Relaxed point defects in PdMn2 (Immm)

Each is one defect in a periodic cell, named by the atoms that it adds and removes. Nearby atoms may have rearranged, and its site needn't be the most stable one. Unless it was free, the lattice is the bulk crystal's, which may come from another functional.

One Mn vacancy (Mn31Pd16, net moment 4.4 μB), relaxed in r2SCAN:
47
Lattice="-5.8176 7.2068 0 -5.8176 -7.2068 0 5.8176 0 8.4364" pbc="T T T"
Pd -5.818 -3.591 0.008
Pd -2.909 -3.603 0.006
Pd -8.751 0 0.002
Pd -2.884 0 0.002
Pd -5.818 3.591 0.008
Pd -2.909 3.603 0.006
Mn -4.391 -5.425 1.416
Mn -7.286 -1.78 1.4
Mn -4.35 -1.78 1.4
Mn -1.427 -1.782 1.416
Mn -7.286 1.78 1.4
Mn -4.35 1.78 1.4
Mn -1.427 1.782 1.416
Mn -4.391 5.425 1.416
Mn -5.818 -3.557 2.814
Mn -2.909 -3.603 2.809
Mn -8.766 0 2.828
Mn -5.818 0 2.802
Mn -2.869 0 2.828
Mn -5.818 3.557 2.814
Mn -2.909 3.603 2.809
Pd -7.283 -1.782 4.211
Pd -4.352 -1.782 4.211
Pd -1.44 -1.804 4.206
Pd 1.44 -1.804 4.206
Pd -7.283 1.782 4.211
Pd -4.352 1.782 4.211
Pd -1.44 1.804 4.206
Pd 1.44 1.804 4.206
Mn -2.909 -3.603 5.596
Mn 0 -3.615 5.61
Mn -5.818 0 5.611
Mn -2.896 0 5.62
Mn 0 0 5.557
Mn 2.896 0 5.62
Mn -2.909 3.603 5.596
Mn 0 3.615 5.61
Mn -1.46 -5.389 7.027
Mn -4.358 -1.818 7.027
Mn -1.455 -1.807 7.025
Mn 1.455 -1.807 7.025
Mn -4.358 1.818 7.027
Mn -1.455 1.807 7.025
Mn 1.455 1.807 7.025
Mn -1.46 5.389 7.027
Pd -5.818 0 8.396
Pd 0 0 8.416

One Pd vacancy (Mn32Pd15), relaxed in r2SCAN:
47
Lattice="-5.8176 7.2068 0 -5.8176 -7.2068 0 5.8176 0 8.4364" pbc="T T T"
Mn -4.372 -5.476 1.373
Mn -7.268 -1.806 1.396
Mn -4.368 -1.806 1.396
Mn -1.445 -1.731 1.373
Mn -1.445 1.731 1.373
Mn -7.268 1.806 1.396
Mn -4.368 1.806 1.396
Mn -4.372 5.476 1.373
Mn -5.818 -3.621 2.796
Mn -2.909 -3.603 2.793
Mn -8.722 0 2.809
Mn -5.818 0 2.804
Mn -2.914 0 2.809
Mn 0 0 2.835
Mn -5.818 3.621 2.796
Mn -2.909 3.603 2.793
Pd -4.362 -5.395 4.214
Pd -1.455 -5.395 4.213
Pd -4.362 -1.811 4.213
Pd -1.455 -1.812 4.214
Pd -4.362 1.811 4.213
Pd -1.455 1.812 4.214
Pd -4.362 5.395 4.214
Pd -1.455 5.395 4.213
Mn -2.909 -3.603 5.635
Mn 0 -3.621 5.633
Mn -5.818 0 5.595
Mn -2.903 0 5.616
Mn 0 0 5.621
Mn 2.903 0 5.616
Mn -2.909 3.603 5.635
Mn 0 3.621 5.633
Mn -1.45 -1.808 7.03
Mn 1.45 -1.808 7.03
Mn -1.45 1.808 7.03
Mn 1.45 1.808 7.03
Mn -1.443 -5.477 7.054
Mn -4.374 -1.73 7.054
Mn -4.374 1.73 7.054
Mn -1.443 5.477 7.054
Pd -2.909 -3.603 8.432
Pd 0 -3.639 8.433
Pd -2.867 0 8.43
Pd 0 0 8.43
Pd 2.867 0 8.43
Pd -2.909 3.603 8.432
Pd 0 3.639 8.433
